Crystal record: Ca2ZnNBi (P21/m)

Ca2ZnNBi was derived from Sr2ZnNBi (P21/m; itself a constructed crystal) by replacing Sr by Ca.

How was it computed?
Structure relaxed by PBEsol in our DFT code. Also run on that structure: r2SCAN (VASP). Relaxed separately: the machine-learned potential PET-OMat-S and the hybrid HSE06 (our DFT code).

Computing times, on virtual CPUs of a shared Intel Xeon server
Method | k-points | One run
PBEsol (our DFT code) | 5×7×4 | 87 s on 1 CPU
r2SCAN (VASP) | 5×7×4 | not given
HSE06 (our DFT code) | 5×7×4 | 1.7 min on 6 CPUs
PET-OMat-S | n/a | under 1 s on 1 CPU
One run is the wall time to compute the 10-atom cell from scratch, at fixed geometry with those k-points, plus any analysis of its bands, orbitals and charges, which differs between methods.

Spin-orbit coupling is left out of the properties listed below, though the crystal holds Bi. The density of states is a broadened average over interpolated bands, and can be 20% or more from the value at the Fermi level itself.

Where are the atoms?
The crystal is monoclinic (P21/m). Its primitive cell in fractional coordinates:
a, b, c = 6.929, 4.028, 8.323 Å; α, β, γ = 90°, 108.43°, 90°
N 0.839 0.75 0.8363
N 0.161 0.25 0.1637
Zn 0.552 0.75 0.7674
Zn 0.448 0.25 0.2326
Ca 0.1925 0.75 0.3576
Ca 0.8075 0.25 0.6424
Ca 0.181 0.75 0.9666
Ca 0.819 0.25 0.0334
Bi 0.7038 0.75 0.309
Bi 0.2962 0.25 0.691

What does the calculation predict?
Band gap (eV): PBEsol gives 0.00, r2SCAN gives 0.17
Formation energy (eV/atom): PBEsol gives −0.727, PET-OMat-S gives −0.680, HSE06 gives −0.713
Volume per atom (Å³): PBEsol gives 22.04, PET-OMat-S gives 23.26, HSE06 gives 22.82
Bulk modulus (GPa): PBEsol gives 51, PET-OMat-S gives 44
Density of states at E_F (states/eV per atom): PBEsol gives 0.11
Shear modulus (GPa): PBEsol gives 29, PET-OMat-S gives 19
Debye temperature from elasticity (K): PBEsol gives 271, PET-OMat-S gives 224

It has no band gap in PBEsol.

What is known of its stability?
At 0 K, PBEsol finds no imaginary vibration at the zone centre.